Relaxed point defects in AgZn3InS5 (P1)

Each is one defect in a periodic cell, named by the atoms that it adds and removes. Nearby atoms may have rearranged, and its site needn't be the most stable one. Unless it was free, the lattice is the bulk crystal's, which may come from another functional.

One S vacancy (Ag8In8S39Zn24, charge +2), loosely relaxed in r2SCAN:
79
Lattice="-6.4242 3.4016 9.8259 6.4424 3.406 9.8244 0.0142 13.5775 0.0135" pbc="T T T"
Zn -0.039 3.411 2.044
S -0.752 5.62 2.109
Zn 0.009 10.139 2.077
S -0.726 12.386 2.147
S -0.837 2.232 3.89
S 2.335 6.897 3.893
S -0.867 9.006 3.924
S 2.382 13.698 3.905
Zn 0.004 6.819 3.96
Zn 0.067 13.638 3.983
Zn 0.028 3.349 5.771
S 2.34 3.275 5.8
S -0.636 5.591 5.84
Zn 0.036 10.117 5.8
Ag -3.225 12.433 5.762
S -0.678 12.383 5.814
Ag 3.274 5.623 5.889
S 2.342 10.084 5.85
Ag -3.145 5.572 6.01
Ag 3.221 12.462 5.996
Zn 3.37 15.47 7.23
Zn 3.223 9.131 7.739
S -0.885 9.157 7.705
S -0.875 15.9 7.66
Zn -3.214 9.111 7.788
Zn -3.227 15.864 7.787
In -0.029 6.862 7.865
S 2.457 6.902 7.95
In -0.054 13.592 7.885
S -3.95 6.897 8.017
S -3.895 13.629 7.974
S 2.416 13.652 8.121
S -3.941 3.478 9.713
S -3.883 10.295 9.697
S 2.578 10.297 9.709
Ag -6.4 10.182 9.81
Ag 0.057 10.194 9.816
Ag -0.506 16.964 9.828
Ag 6.391 16.964 9.808
Zn -3.221 5.718 9.865
S 5.538 5.798 9.939
Zn 3.355 6.34 9.91
Zn -3.194 12.503 9.882
Zn 3.306 12.497 9.926
S -0.867 5.83 9.953
S -0.867 12.579 9.973
S 5.605 12.597 9.962
S -4.092 6.763 11.798
In -3.206 9.12 11.754
In 3.23 9.179 11.807
S -4.059 13.512 11.847
In -3.212 15.857 11.784
Zn -0.054 6.826 11.889
S 2.351 6.798 11.89
S -0.741 9.034 11.934
S 2.342 13.416 11.916
Zn -0.056 13.551 11.913
S -0.725 15.78 11.977
In 3.428 15.447 12.659
Zn -3.233 5.706 13.713
S -0.873 5.654 13.725
S 2.236 17.233 13.65
Zn 3.292 5.731 13.837
Zn -0.023 10.211 13.808
S 2.321 10.213 13.81
Zn -3.206 12.447 13.829
S -0.853 12.402 13.763
Zn -0.105 17.025 13.837
Zn 3.215 12.31 13.897
Zn 0.051 6.737 15.609
Zn 0.035 13.52 15.629
S 2.349 6.653 15.7
S -0.65 8.969 15.68
S 2.356 13.466 15.686
S -0.673 15.768 15.696
S -0.869 12.529 17.53
S -0.876 19.269 17.511
In 0.035 10.245 17.675
In 0.085 16.982 17.709

One S vacancy (Ag8In8S39Zn24, charge -2), loosely relaxed in r2SCAN:
79
Lattice="-6.4242 3.4016 9.8259 6.4424 3.406 9.8244 0.0142 13.5775 0.0135" pbc="T T T"
Ag 0.008 0.042 0.012
Zn -0.11 3.392 2.033
S -0.677 5.656 1.959
Zn 0.004 10.103 2.066
S -0.711 12.337 2.134
S -0.87 2.202 3.926
Zn 0.004 6.759 3.907
S 2.352 6.875 3.915
S 2.364 13.662 3.903
S -0.774 8.982 3.952
Zn 0.014 13.586 3.979
Zn 0.01 3.334 5.799
S -0.773 5.55 5.779
S 2.325 3.217 5.875
Ag 3.284 5.574 5.94
Zn 0.148 10.05 5.883
S -0.569 12.333 5.88
Ag 3.259 12.329 5.936
S 2.486 9.915 6.019
Ag -3.129 12.434 5.978
Ag -3.34 5.712 6.107
S -0.914 9.064 7.716
S -0.876 15.892 7.721
Zn -3.278 9.037 7.767
Zn -3.223 15.876 7.803
Zn 3.227 15.868 7.804
In -0.085 6.734 7.869
Zn 3.518 8.793 7.864
In 0.03 13.599 7.93
S 2.506 13.641 8.041
S 2.353 6.722 8.059
S -4.287 6.973 8.066
S -3.943 13.666 8.071
S 2.658 10.197 9.639
S 2.52 3.447 9.732
S -3.883 3.507 9.708
S -3.977 10.272 9.707
Ag -0.018 3.475 9.808
Zn -3.362 5.82 9.823
Ag 0.115 10.16 9.758
Zn 3.247 5.67 9.923
Zn -3.204 12.446 9.915
Zn 3.283 12.451 9.881
S 5.622 12.509 9.946
S -1.011 5.819 9.989
S 5.542 5.785 9.957
S -0.849 12.562 10.013
In -3.221 9.118 11.743
S 2.318 6.753 11.849
In 3.297 9.078 11.756
S 2.381 13.481 11.834
In 3.256 15.836 11.783
In -3.172 15.882 11.763
S -4.122 6.762 11.879
Zn -0.081 6.85 11.87
S -0.733 9.08 11.927
S -4.021 13.52 11.896
S -0.698 15.794 11.944
Zn -0.03 13.539 12.004
S 2.371 10.269 13.689
S 2.38 17.077 13.719
Zn -3.217 5.666 13.799
S -0.853 5.712 13.759
Zn 3.206 5.671 13.801
Zn -0.004 10.242 13.841
Zn 3.299 12.405 13.794
Zn 0.026 17.107 13.761
Zn -3.124 12.417 13.891
S -0.775 12.468 13.933
S 2.507 13.473 15.626
S -0.632 15.889 15.597
S 2.36 6.659 15.697
Zn 0.041 6.859 15.679
S -0.624 9.094 15.741
Zn 0.183 13.639 16.028
S -0.863 19.325 17.557
In -0.576 10.865 17.727
In 0.012 17.005 17.688
Ag -0.114 13.572 18.517

One S vacancy (Ag8In8S39Zn24, charge +1, atomic moments summing to 0.7 μB), loosely relaxed in r2SCAN:
79
Lattice="-6.4242 3.4016 9.8259 6.4424 3.406 9.8244 0.0142 13.5775 0.0135" pbc="T T T"
S -0.615 12.439 2.046
Zn -0.062 3.403 2.063
S -0.752 5.621 2.11
Zn 0.009 10.195 2.07
S -0.845 2.214 3.9
S 2.341 6.891 3.888
S -0.882 9.004 3.903
Zn 0.087 13.611 3.931
S 2.404 13.713 3.926
Zn 0.006 6.839 3.951
Zn 0.018 3.335 5.769
S 2.333 3.279 5.805
S -0.627 5.591 5.83
Zn 0.006 10.14 5.774
S 2.319 10.071 5.846
S -0.696 12.405 5.804
Ag 3.284 5.62 5.882
Ag -3.311 12.485 5.892
Ag -3.133 5.592 6.017
Ag 3.222 12.436 5.993
Zn 3.362 15.47 7.233
Zn 3.206 9.115 7.731
S -0.889 9.157 7.692
S -0.864 15.9 7.673
Zn -3.22 9.103 7.795
Zn -3.214 15.882 7.788
In -0.028 6.862 7.856
In -0.037 13.585 7.866
S -3.949 6.892 8.034
S 2.46 6.88 7.951
S -3.936 13.673 8.035
S 2.431 13.637 8.107
S -3.904 3.493 9.714
S -3.891 10.295 9.703
S 2.578 10.268 9.695
Ag 0.059 10.206 9.801
Zn -3.214 5.721 9.882
S -0.86 5.829 9.942
S 5.536 5.82 9.929
Zn 3.348 6.34 9.925
Zn -3.201 12.504 9.895
Zn 3.281 12.483 9.947
S -0.885 12.578 9.945
Ag -0.503 16.947 9.859
S 5.592 12.594 9.972
S -4.106 6.767 11.807
In -3.203 9.118 11.75
In 3.223 9.182 11.811
S 2.289 13.385 11.844
In -3.23 15.854 11.797
Zn -0.059 6.832 11.881
S 2.338 6.815 11.89
S -0.736 9.046 11.928
S -4.055 13.499 11.858
Zn -0.045 13.534 11.892
S -0.752 15.762 11.993
In 3.647 15.257 12.996
S 2.244 17.228 13.574
Zn -3.222 5.717 13.719
S -0.872 5.667 13.719
Zn 3.258 5.669 13.841
Zn -0.015 10.226 13.806
S 2.326 10.216 13.816
Zn -3.206 12.446 13.829
S -0.864 12.403 13.763
Zn 3.156 12.355 13.827
Zn -0.041 17.042 13.814
Zn 0.072 6.739 15.593
Zn 0.027 13.524 15.629
S 2.368 6.67 15.7
S -0.642 8.975 15.677
S 2.333 13.433 15.711
S -0.672 15.777 15.679
S -0.889 12.53 17.527
S -0.881 19.275 17.481
In 0.038 10.258 17.669
In 0.049 16.979 17.713
Ag -0.023 6.83 19.541
Ag 0.03 13.595 19.631

One S vacancy (Ag8In8S39Zn24, charge -1, atomic moments summing to 0.6 μB), loosely relaxed in r2SCAN:
79
Lattice="-6.4242 3.4016 9.8259 6.4424 3.406 9.8244 0.0142 13.5775 0.0135" pbc="T T T"
S -0.682 5.658 1.965
Zn -0.02 10.08 2.04
Zn -0.088 3.401 2.051
S -0.721 12.321 2.126
S -0.868 2.205 3.925
Zn -0.006 6.773 3.905
S 2.344 6.884 3.897
S 2.357 13.669 3.898
S -0.804 8.993 3.951
Zn 0.014 13.585 3.97
Zn 0.019 3.33 5.801
S -0.703 5.573 5.81
S 2.333 3.227 5.878
Ag 3.275 5.582 5.905
Zn 0.136 10.072 5.868
S -0.587 12.34 5.872
Ag 3.229 12.387 5.945
Ag -3.259 5.68 6.044
S 2.48 9.959 5.983
Ag -3.137 12.41 5.969
S -0.889 9.095 7.723
S -0.871 15.892 7.722
Zn -3.243 9.039 7.802
Zn -3.212 15.878 7.796
Zn 3.214 15.875 7.811
In 0.005 6.793 7.87
Zn 3.479 8.957 7.87
In 0.013 13.596 7.927
S 2.479 6.822 8.042
S -4.186 6.929 8.051
S -3.94 13.667 8.055
S 2.489 13.657 8.055
S -3.867 3.5 9.71
S 2.528 3.48 9.729
S 2.636 10.233 9.684
S -4.057 10.27 9.679
Ag -6.396 3.422 9.849
Ag -0.007 3.444 9.817
Zn -3.299 5.787 9.848
Ag 0.09 10.169 9.806
Zn 3.256 5.702 9.921
Zn -3.224 12.439 9.898
S 5.626 12.436 9.908
Zn 3.286 12.486 9.888
S -0.938 5.824 9.962
S 5.557 5.769 9.978
S -0.871 12.563 10.011
In -3.256 9.121 11.718
In 3.294 9.082 11.788
S 2.385 13.502 11.845
In -3.179 15.87 11.768
In 3.247 15.863 11.784
S -4.103 6.752 11.871
Zn -0.071 6.841 11.882
S 2.326 6.756 11.853
S -0.767 9.067 11.946
S -4.045 13.513 11.879
Zn -0.018 13.553 11.974
S -0.706 15.794 11.962
S 2.358 10.284 13.705
S 2.37 17.076 13.733
Zn -3.209 5.666 13.811
S -0.846 5.687 13.767
Zn 3.208 5.668 13.808
Zn -0.012 10.228 13.845
Zn 3.271 12.431 13.821
Zn 0.017 17.073 13.793
Zn -3.158 12.428 13.858
S -0.796 12.46 13.898
S 2.357 6.663 15.698
Zn 0.041 6.828 15.689
S 2.43 13.452 15.685
S -0.654 15.86 15.654
S -0.631 9.085 15.758
Zn 0.104 13.614 15.871
S -0.872 19.328 17.57
In 0.022 17.034 17.712
In -0.38 10.713 17.768
Ag -0.336 13.399 18.481

One Zn vacancy (Ag8In8S40Zn23, charge -2), relaxed in r2SCAN:
79
Lattice="-6.4242 3.4016 9.8259 6.4424 3.406 9.8244 0.0142 13.5775 0.0135" pbc="T T T"
Zn 0.018 3.39 2.073
S -0.753 5.616 2.117
Zn -0.033 10.174 2.064
S -0.742 12.4 2.108
S -0.87 2.226 3.922
S 2.337 6.891 3.866
S -0.856 9.012 3.92
S 2.363 13.668 3.881
Zn -0.002 6.802 3.989
Zn 0.03 13.627 3.956
Zn 0.017 3.344 5.815
Zn 0.04 10.116 5.819
S -0.634 12.386 5.839
S 2.331 3.224 5.879
S -0.666 5.597 5.866
Ag 3.211 5.603 5.91
S 2.354 10.032 5.867
Ag -3.17 12.407 5.907
Ag 3.239 12.408 5.92
Ag -3.231 5.653 6.055
Zn -3.267 8.987 7.749
S -0.9 9.111 7.678
S -0.886 15.908 7.722
Zn 3.226 9.063 7.773
Zn 3.227 15.88 7.798
In 0.003 13.633 7.887
Zn -3.26 15.886 7.865
In -0.023 6.792 7.973
S 2.476 6.874 8.015
S -3.947 13.629 8.011
S 2.481 13.663 8.031
S -3.92 6.854 8.143
S 2.546 3.5 9.706
S -3.83 3.556 9.67
S -3.844 10.265 9.712
S 2.557 10.277 9.709
Ag -6.304 3.445 9.811
Ag -0.019 3.528 9.811
Ag -6.367 10.182 9.811
Ag 0.006 10.163 9.802
Zn 3.251 5.736 9.879
Zn -3.224 12.487 9.9
Zn 3.224 12.505 9.892
S -0.978 5.829 9.96
S 5.559 5.825 9.953
S -0.872 12.583 9.961
S 5.561 12.588 9.953
In -3.232 15.934 11.664
Zn -0.052 6.761 11.797
In -3.234 8.983 11.754
In 3.227 9.082 11.777
In 3.232 15.889 11.769
S -4.101 6.711 11.852
S 2.362 6.736 11.853
S -4.074 13.533 11.857
S 2.357 13.529 11.853
Zn -0.046 13.59 11.895
S -0.742 15.8 11.939
S -0.742 9.015 11.955
S -0.858 5.654 13.734
S 2.347 10.28 13.732
S -0.844 12.414 13.75
S 2.331 17.085 13.711
Zn -3.254 5.704 13.756
Zn 3.216 5.663 13.822
Zn -0.006 10.199 13.814
Zn -3.211 12.44 13.806
Zn 3.219 12.437 13.819
Zn -0.029 17.039 13.78
Zn 0.041 6.747 15.619
Zn 0.045 13.529 15.642
S 2.351 6.641 15.699
S -0.669 8.997 15.7
S 2.356 13.457 15.678
S -0.645 15.79 15.674
S -0.872 12.521 17.528
S -0.863 19.324 17.553
In 0.137 10.242 17.718
In 0.031 17.035 17.708

One In vacancy (Ag8In7S40Zn24, charge -3), relaxed in r2SCAN:
79
Lattice="-6.4242 3.4016 9.8259 6.4424 3.406 9.8244 0.0142 13.5775 0.0135" pbc="T T T"
Zn 0.079 3.396 2.055
S -0.772 5.601 2.124
Zn -0.009 10.161 2.066
S -0.74 12.399 2.122
S 2.366 6.818 3.673
S -0.862 2.238 3.921
Zn 0.149 6.835 3.949
S -0.851 9.028 3.922
S 2.351 13.667 3.914
Zn 0.012 13.635 3.977
Ag 3.172 5.714 5.733
Zn 0.059 3.376 5.793
S -0.669 5.61 5.833
Zn 0.053 10.109 5.821
S -0.655 12.387 5.849
S 2.362 3.248 5.863
Ag -3.206 5.624 5.949
S 2.363 10.035 5.869
Ag 3.249 12.394 5.946
Ag -3.206 12.393 5.964
S -0.889 9.135 7.698
S -0.87 15.922 7.697
Zn 3.201 9.069 7.788
Zn -3.216 15.895 7.801
Zn 3.234 15.875 7.768
In -0.022 6.84 7.89
Zn -3.278 9.2 7.903
In -0.003 13.618 7.9
S -3.946 6.896 8.022
S 2.467 6.851 8.001
S -3.942 13.689 8.045
S 2.476 13.67 8.038
S -3.852 3.535 9.702
S 2.559 3.488 9.702
S 2.529 10.276 9.716
Ag -6.381 3.431 9.807
Ag 0.012 3.432 9.813
Ag -6.252 10.18 9.844
S -3.799 10.21 9.832
Zn 3.227 5.74 9.883
Ag -0.049 10.104 9.931
Zn -3.246 12.36 9.871
Zn 3.217 12.488 9.896
Zn -3.25 5.843 9.997
S -0.877 5.804 9.964
S 5.552 5.814 9.959
S -0.869 12.589 9.951
S 5.551 12.581 9.96
S 2.346 6.722 11.844
In 3.227 9.082 11.783
S -4.069 13.528 11.841
In -3.233 15.867 11.763
In 3.231 15.867 11.772
S -4.071 6.824 11.867
Zn -0.092 6.929 11.893
S 2.348 13.526 11.859
Zn -0.072 13.551 11.909
S -0.871 9.008 11.976
S -0.744 15.797 11.951
S -0.868 5.626 13.737
Zn -3.278 5.727 13.694
Zn -0.027 10.148 13.696
S 2.347 10.306 13.724
S 2.349 17.075 13.719
Zn 3.227 5.665 13.789
Zn -3.278 12.274 13.836
S -0.858 12.402 13.764
Zn 3.241 12.443 13.836
Zn -0.012 17.037 13.799
Zn 0.017 6.764 15.602
Zn 0.036 13.495 15.63
S 2.344 6.643 15.679
S -0.669 9.003 15.692
S 2.349 13.435 15.694
S -0.635 15.78 15.683
S -0.851 19.307 17.539
S -0.883 12.534 17.556
In 0.039 10.237 17.707
In 0.04 17.007 17.723

One In vacancy (Ag8In7S40Zn24, charge -2, atomic moments summing to 0.7 μB), relaxed in r2SCAN:
79
Lattice="-6.4242 3.4016 9.8259 6.4424 3.406 9.8244 0.0142 13.5775 0.0135" pbc="T T T"
Zn 0.081 3.371 2.046
S -0.771 5.592 2.117
Zn -0.026 10.168 2.064
S -0.743 12.399 2.117
S 2.386 6.827 3.744
S -0.863 2.236 3.912
Zn 0.121 6.836 3.916
S -0.848 9.026 3.927
S 2.349 13.667 3.921
Zn 0.008 13.631 3.973
S 2.357 3.238 5.849
Zn 0.052 3.361 5.788
S -0.646 5.617 5.81
Ag 3.185 5.674 5.793
Zn 0.049 10.118 5.823
S -0.654 12.385 5.85
Ag -3.192 5.62 5.95
S 2.364 10.014 5.859
Ag -3.204 12.397 5.944
Ag 3.243 12.382 5.946
S -0.879 9.138 7.715
S -0.871 15.926 7.698
Zn 3.198 9.081 7.796
Zn -3.217 15.895 7.797
Zn 3.235 15.868 7.763
In -0.03 6.832 7.888
Zn -3.242 9.153 7.934
In 0.001 13.624 7.897
S -3.946 6.887 8.026
S 2.464 6.858 7.98
S -3.943 13.682 8.039
S 2.48 13.662 8.04
S -3.858 3.528 9.702
S 2.557 3.483 9.691
S 2.524 10.275 9.724
Ag -6.387 3.431 9.805
Ag 0.013 3.432 9.812
Ag -6.299 10.139 9.841
S -3.857 10.265 9.836
Zn 3.219 5.73 9.87
S 5.544 5.814 9.944
Ag -0.05 10.114 9.944
Zn -3.227 12.42 9.883
Zn 3.222 12.492 9.907
Zn -3.255 5.825 10.002
S -0.884 5.803 9.957
S -0.864 12.592 9.956
S 5.56 12.566 9.96
S 2.337 6.727 11.831
In 3.219 9.078 11.791
S -4.073 13.531 11.85
In -3.227 15.881 11.769
In 3.229 15.874 11.77
S -4.07 6.834 11.864
Zn -0.103 6.932 11.883
S 2.359 13.524 11.875
Zn -0.055 13.565 11.906
S -0.743 15.8 11.948
S -0.904 9.017 11.975
S -0.865 5.631 13.726
Zn -3.271 5.717 13.683
Zn -0.013 10.157 13.683
S 2.348 10.305 13.732
S 2.347 17.081 13.718
Zn 3.225 5.668 13.786
Zn -3.233 12.326 13.806
S -0.836 12.41 13.766
Zn -0.012 17.038 13.795
Zn 3.24 12.446 13.858
Zn 0.016 6.75 15.599
Zn 0.052 13.51 15.637
S 2.342 6.648 15.676
S -0.67 8.999 15.67
S 2.366 13.428 15.746
S -0.639 15.78 15.68
S -0.853 19.308 17.537
S -0.882 12.531 17.551
In 0.035 10.228 17.696
In 0.033 17.01 17.72

One interstitial S atom (Ag8In8S41Zn24, charge -2), loosely relaxed in r2SCAN:
81
Lattice="-6.4242 3.4016 9.8259 6.4424 3.406 9.8244 0.0142 13.5775 0.0135" pbc="T T T"
Ag -0.027 0.125 0.057
Zn -0.054 3.396 1.971
S -0.71 5.647 2.078
Zn -0.112 10.196 2.052
S -0.804 12.405 2.132
S -0.819 2.302 3.899
S 2.335 6.862 3.913
S -0.917 8.994 3.889
Zn -0.027 13.632 3.94
S 2.329 13.709 3.874
Zn -0.011 6.844 3.952
Zn 0.072 3.384 5.796
S -0.661 5.616 5.838
S 2.259 9.983 5.812
Zn -0.048 10.127 5.752
Ag 3.26 12.278 5.784
S -0.653 12.413 5.837
S 2.369 3.278 5.936
Ag -3.164 12.813 5.944
Ag 3.297 5.634 5.956
Ag -3.2 5.772 5.973
Zn 3.095 8.974 7.722
S -0.906 9.11 7.692
S -0.846 15.956 7.713
S 2.516 13.698 7.783
Zn -3.181 15.939 7.823
In -0.042 6.798 7.924
In 0.05 13.652 7.854
Zn 3.236 15.926 7.898
Zn -3.189 8.869 7.99
S 2.421 6.78 8.051
S -3.973 13.735 8.067
S -3.774 6.616 8.34
S 2.46 10.267 9.546
Zn 3.249 12.445 9.56
S -3.89 10.258 9.747
S 5.627 5.945 9.798
Ag -0.045 10.247 9.807
Ag 0.175 16.913 9.845
S -3.872 16.962 9.829
Zn 3.31 5.649 9.91
Zn -3.237 12.498 9.875
S -0.926 12.635 9.89
S 5.566 12.599 9.898
S 2.681 16.986 9.892
S -0.773 5.729 10.048
Zn -3.093 5.524 10.162
S 2.309 13.323 11.406
In 3.272 9.186 11.59
S 2.419 6.867 11.78
In -3.198 9.065 11.8
Zn 0.041 13.546 11.833
S -4.071 6.728 11.949
Zn 0.041 6.826 11.921
S -0.732 9.03 11.925
S -4.122 13.482 11.85
In -3.149 15.789 11.853
S -0.689 15.789 11.988
In 3.106 15.659 12.129
S 2.381 10.239 13.593
S 2.311 17.544 13.61
S -0.869 12.444 13.69
Zn 3.111 12.443 13.745
S -0.851 5.714 13.783
Zn 3.276 5.977 13.815
Zn 0.035 10.272 13.78
Zn -3.21 12.417 13.788
Zn 0.069 17.105 13.814
Zn -3.193 5.684 13.895
S 2.381 14.497 14.264
Zn 0.158 13.642 15.54
Zn 0.064 6.83 15.663
S -0.618 9.071 15.668
S -0.644 15.848 15.66
S 2.378 6.791 15.766
S 1.799 12.162 16.094
In 0.271 10.546 17.511
S -1.088 12.65 17.487
S -0.841 19.39 17.567
In 0.005 17.087 17.689
Ag 0.008 13.581 19.531

One interstitial S atom (Ag8In8S41Zn24, charge -1, atomic moments summing to 0.7 μB), relaxed in r2SCAN:
81
Lattice="-6.4242 3.4016 9.8259 6.4424 3.406 9.8244 0.0142 13.5775 0.0135" pbc="T T T"
Ag -0.023 0.071 0.054
Zn -0.038 3.405 1.999
Zn -0.082 10.194 2.045
S -0.719 5.639 2.078
S -0.8 12.397 2.149
S -0.823 2.283 3.9
S 2.326 6.871 3.905
S -0.891 9.008 3.887
S 2.34 13.706 3.872
Zn -0.021 6.838 3.951
Zn -0.006 13.632 3.951
Zn 0.067 3.38 5.797
S -0.675 5.612 5.832
S 2.285 9.99 5.831
Zn -0.024 10.132 5.759
Ag 3.226 12.311 5.821
S -0.624 12.418 5.848
S 2.366 3.272 5.917
Ag 3.295 5.628 5.932
Ag -3.217 5.726 5.926
Ag -3.099 12.856 5.987
Zn 3.143 8.987 7.726
S -0.881 9.127 7.697
S -0.85 15.962 7.715
S 2.51 13.693 7.846
Zn -3.182 15.948 7.814
In -0.022 6.81 7.897
In 0.044 13.664 7.874
Zn 3.24 15.914 7.868
S 2.441 6.795 8.032
Zn -3.165 8.956 7.96
S -3.975 13.753 8.092
S -3.848 6.704 8.231
S 2.503 10.261 9.574
Zn 3.249 12.453 9.627
S -3.884 10.278 9.742
S -3.893 3.434 9.781
S 2.638 3.418 9.838
Ag -0.003 10.237 9.816
Ag 0.143 16.957 9.841
Zn 3.277 5.653 9.896
S 5.603 5.89 9.861
Zn -3.225 12.511 9.891
S -0.91 12.62 9.906
S 5.565 12.599 9.913
S -0.82 5.761 10.005
Zn -3.146 5.596 10.078
S 2.315 13.361 11.5
In 3.261 9.13 11.616
S 2.396 6.806 11.792
In -3.193 9.08 11.795
In -3.162 15.824 11.819
S -4.066 6.738 11.922
Zn 0.015 6.81 11.901
S -0.728 9.023 11.925
S -4.107 13.505 11.854
Zn -0.002 13.554 11.851
In 3.13 15.694 12.034
S -0.699 15.794 11.972
S 2.385 10.252 13.584
S 2.298 17.41 13.625
S -0.876 12.434 13.704
Zn 3.173 12.466 13.671
S -0.846 5.689 13.768
Zn 3.281 5.881 13.799
Zn 0.044 10.265 13.768
Zn -3.223 12.425 13.791
Zn 0.015 17.063 13.823
Zn -3.193 5.679 13.875
S 2.362 14.475 14.45
Zn 0.066 6.81 15.646
Zn 0.058 13.619 15.571
S 2.377 6.742 15.725
S -0.61 9.063 15.658
S -0.674 15.842 15.69
S 1.925 12.312 15.979
S -1.004 12.595 17.505
In 0.167 10.42 17.601
S -0.843 19.388 17.554
In 0.006 17.089 17.703
Ag 0.023 13.599 19.565

One interstitial Ag atom (Ag9In8S40Zn24, charge +1), relaxed in r2SCAN:
81
Lattice="-6.4242 3.4016 9.8259 6.4424 3.406 9.8244 0.0142 13.5775 0.0135" pbc="T T T"
Zn -0.064 3.384 2.074
S -0.757 5.601 2.136
Zn -0.046 10.174 2.069
S -0.735 12.398 2.122
S -0.869 2.215 3.919
Zn -0.015 6.849 3.944
S 2.32 6.899 3.927
S -0.867 9.017 3.928
S 2.338 13.672 3.9
Zn -0.001 13.598 3.981
Zn 0.075 3.286 5.773
Ag -3.275 5.668 5.825
Zn 0.041 10.116 5.798
S -0.664 12.354 5.845
S 2.362 3.243 5.888
S -0.629 5.595 5.886
Ag 3.239 5.611 5.939
S 2.342 10.03 5.884
Ag -3.193 12.372 5.918
Ag 3.233 12.394 5.931
S -0.897 9.166 7.712
Zn -3.27 15.69 7.741
S -0.872 15.764 7.655
Zn -3.231 9.09 7.801
Zn 3.235 9.105 7.787
Zn 3.221 15.874 7.818
In 0.087 6.943 7.907
In 0.072 13.474 7.908
Ag -1.972 4.534 7.962
S -3.975 6.877 8.046
S 2.526 6.886 8.04
S -3.988 13.557 8.047
S 2.517 13.651 8.047
S -3.869 3.493 9.706
S 2.541 3.502 9.716
S -3.872 10.263 9.741
S 2.556 10.288 9.71
Ag -6.407 3.403 9.817
Ag 0.014 3.398 9.772
Ag -6.392 10.183 9.846
Ag 0.038 10.182 9.841
Zn 3.23 5.719 9.91
Zn -3.199 12.483 9.939
Zn 3.236 12.507 9.927
Zn -3.299 5.81 10.005
S 5.562 5.796 9.967
S -0.88 5.888 9.99
S -0.871 12.568 9.99
S 5.561 12.571 9.977
In -3.207 9.106 11.81
In 3.223 9.092 11.754
In -3.187 15.864 11.793
In 3.236 15.88 11.782
S 2.356 6.741 11.867
S -4.101 6.761 11.941
S -4.084 13.523 11.871
S 2.349 13.535 11.87
Zn -0.034 13.58 11.908
S -0.719 15.81 11.933
Zn -0.009 6.816 11.974
S -0.74 9.016 11.962
S 2.322 10.323 13.676
S 2.354 17.079 13.732
S -0.843 5.614 13.769
Zn 3.218 5.652 13.814
Zn -0.018 10.241 13.809
S -0.855 12.426 13.761
Zn -3.209 12.453 13.833
Zn 3.22 12.469 13.825
Zn 0.015 16.995 13.809
Zn -3.192 5.628 13.858
Zn 0.041 13.527 15.643
S 2.349 6.639 15.705
Zn 0.025 6.738 15.652
S -0.649 8.992 15.679
S 2.346 13.421 15.711
S -0.661 15.769 15.671
S -0.864 12.544 17.551
S -0.867 19.306 17.556
In -0.016 10.242 17.713
In -0.022 16.993 17.715

One interstitial Zn atom (Ag8In8S40Zn25, charge +2), relaxed in r2SCAN:
81
Lattice="-6.4242 3.4016 9.8259 6.4424 3.406 9.8244 0.0142 13.5775 0.0135" pbc="T T T"
Ag 0.007 6.842 0.043
Zn -0.056 3.411 2.099
S -0.767 5.627 2.142
Zn -0.062 10.223 2.058
S -0.766 12.435 2.13
Zn 0.044 6.931 3.887
S 2.384 6.932 3.852
S -0.879 9.056 3.915
S 2.315 13.684 3.891
S -0.861 2.255 3.953
Zn -0.019 13.617 3.985
S 2.478 3.235 5.847
Zn 0.207 3.262 5.812
Zn 0.014 10.169 5.799
S -0.275 5.674 5.851
Ag 3.09 5.669 5.934
S 2.31 10.057 5.873
Ag -3.202 12.419 5.934
S -0.685 12.405 5.854
Ag 3.205 12.421 5.938
Ag -2.321 4.599 5.967
Zn -3.244 9.113 7.737
S -0.92 9.165 7.693
S -0.865 15.931 7.692
Zn 3.175 9.179 7.804
Zn 3.214 15.854 7.832
S -4.069 6.858 7.931
In 0 13.606 7.896
Zn -3.204 15.83 7.86
In 0.064 6.946 7.961
S -3.969 13.661 8.021
S 2.463 13.668 8.038
S 2.537 6.938 8.062
S -3.886 3.505 9.692
S 2.52 3.508 9.708
S -3.906 10.277 9.668
Ag -6.394 3.424 9.848
Ag 0 3.438 9.798
Ag -0.001 10.241 9.796
S 2.519 10.319 9.759
Zn -3.235 5.717 9.85
Zn 3.184 5.718 9.917
S -0.908 5.835 9.931
Zn -3.229 12.511 9.893
Zn 3.21 12.542 9.911
S 5.515 5.79 10.025
S -0.904 12.616 9.97
S 5.536 12.625 9.969
In -3.23 9.106 11.721
S -4.105 6.754 11.799
In 3.219 9.089 11.765
S -4.107 13.547 11.839
In -3.212 15.883 11.781
In 3.212 15.893 11.778
Zn -0.064 6.815 11.868
S 2.322 6.76 11.868
S -0.764 9.029 11.912
S 2.332 13.542 11.872
Zn -0.05 13.635 11.871
S -0.744 15.851 11.935
Zn -3.229 5.634 13.736
S -0.876 5.646 13.703
S 2.282 10.309 13.741
Zn -0.12 10.361 13.661
S -0.887 12.517 13.744
S 2.331 17.1 13.736
Zn 3.213 5.643 13.758
Zn -3.238 12.516 13.806
Zn 3.223 12.509 13.827
Zn -0.008 17.026 13.803
Zn -0.241 6.726 15.63
Zn 0.028 13.596 15.623
S 2.209 6.617 15.699
S -0.544 9.099 15.698
Zn 1.854 9.157 15.727
S 2.324 13.47 15.682
S -0.686 15.827 15.672
S -0.921 12.666 17.548
S -0.88 19.338 17.597
In 0.001 17.023 17.716
In -0.161 10.4 17.882
